Relaxed point defects in TiW3 (Fm-3m)

Each is one defect in a periodic cell, named by the atoms that it adds and removes. Nearby atoms may have rearranged, and its site needn't be the most stable one. Unless it was free, the lattice is the bulk crystal's, which may come from another functional.

Fe in place of one Ti atom (FeTi15W48), relaxed in PBEsol:
64
Lattice="-6.2835 6.2835 -6.2835 6.2835 6.2835 -6.2835 6.2835 -6.2835 -6.2835" pbc="T T T"
W 4.713 4.713 -14.148
Ti 3.138 3.138 -12.567
W 6.284 3.142 -12.567
W 3.142 6.284 -12.567
W 1.55 1.55 -11.017
W 4.702 1.57 -10.997
W 7.865 1.57 -10.997
W 1.57 4.702 -10.997
W 4.713 4.713 -10.986
W 1.57 7.865 -10.997
W 0 0 -9.435
Ti 3.138 0 -9.429
W 6.284 0 -9.425
Ti 9.429 0 -9.429
Ti 0 3.138 -9.429
W 3.142 3.142 -9.425
Ti 6.284 3.146 -9.421
W 0 6.284 -9.425
Ti 3.146 6.284 -9.421
Ti 0 9.429 -9.429
W 1.57 -1.57 -7.865
W 4.713 -1.581 -7.854
W 7.854 -1.581 -7.854
W -1.57 1.57 -7.865
W 1.57 1.57 -7.865
W 4.713 1.581 -7.854
W 7.854 1.581 -7.854
W -1.581 4.713 -7.854
W 1.581 4.713 -7.854
W -1.581 7.854 -7.854
W 1.581 7.854 -7.854
W 4.734 4.734 -7.833
W 6.284 -3.151 -6.284
Ti 3.146 -3.146 -6.284
Ti 0 0 -6.284
W 3.142 0 -6.284
Ti 6.284 0 -6.284
Ti -3.146 3.146 -6.284
W 0 3.142 -6.284
Ti 3.146 3.146 -6.284
W 6.284 3.151 -6.284
W -3.151 6.284 -6.284
Ti 0 6.284 -6.284
W 3.151 6.284 -6.284
W 4.734 -4.734 -4.734
W 1.57 -1.57 -4.702
W 4.713 -1.581 -4.713
W -1.57 1.57 -4.702
W 1.57 1.57 -4.702
W 4.713 1.581 -4.713
W -4.734 4.734 -4.734
W -1.581 4.713 -4.713
W 1.581 4.713 -4.713
W 4.734 4.734 -4.734
W 3.142 -3.142 -3.142
W 0 0 -3.132
Ti 3.138 0 -3.138
W -3.142 3.142 -3.142
Ti 0 3.138 -3.138
W 3.142 3.142 -3.142
W 1.55 -1.55 -1.55
W -1.55 1.55 -1.55
W 1.55 1.55 -1.55
Fe 0 0 0

Fe in place of one W atom (FeTi16W47), relaxed in PBEsol:
64
Lattice="-6.2835 6.2835 -6.2835 6.2835 6.2835 -6.2835 6.2835 -6.2835 -6.2835" pbc="T T T"
W 4.723 4.721 -17.272
W 3.142 3.141 -15.697
Ti 6.286 3.148 -15.707
Ti 3.15 6.285 -15.707
W 1.575 1.573 -14.124
W 4.71 1.567 -14.13
W 7.858 1.573 -14.137
W 1.569 4.709 -14.13
W 4.71 4.709 -14.13
W 1.575 7.857 -14.137
W 3.138 0.01 -12.558
Ti 6.284 0.001 -12.566
W 9.439 0.005 -12.563
W 0.012 3.136 -12.558
W 6.277 3.141 -12.563
Ti 0.003 6.282 -12.567
W 3.142 6.276 -12.563
W 0.007 9.438 -12.563
Ti 0.04 0.038 -12.53
Ti 3.109 3.108 -12.529
W 1.575 -1.556 -10.995
W 4.71 -1.562 -11.001
W 7.858 -1.569 -10.995
W -1.554 1.573 -10.995
Fe 1.575 1.573 -10.995
W 4.704 1.573 -10.995
W 7.859 1.573 -10.995
W -1.561 4.709 -11.001
W 1.575 4.702 -10.995
W 4.71 4.709 -10.989
W -1.567 7.857 -10.995
W 1.575 7.857 -10.995
Ti 3.109 0.039 -9.46
Ti 0.04 3.108 -9.46
W 3.142 -3.129 -9.427
Ti 6.286 -3.139 -9.42
W 0.012 0.01 -9.431
W 6.277 0.005 -9.427
W -3.128 3.141 -9.427
W 3.138 3.136 -9.431
Ti 6.284 3.145 -9.423
Ti -3.137 6.285 -9.42
W 0.007 6.276 -9.427
Ti 3.146 6.282 -9.423
W 1.569 -1.562 -7.859
W 4.71 -1.563 -7.859
W -1.561 1.567 -7.859
W 1.575 1.573 -7.865
W 4.71 1.579 -7.859
W -1.561 4.709 -7.859
W 1.581 4.709 -7.859
W 4.723 -4.705 -7.847
W -4.703 4.721 -7.847
W 4.723 4.721 -7.847
Ti 3.15 -3.139 -6.283
Ti 0.003 0.001 -6.286
W 3.142 0.005 -6.292
Ti -3.137 3.148 -6.283
W 0.007 3.141 -6.292
Ti 3.146 3.145 -6.286
W 1.575 -1.569 -4.711
W -1.567 1.573 -4.711
W 1.575 1.573 -4.711
W 0.007 0.005 -3.13
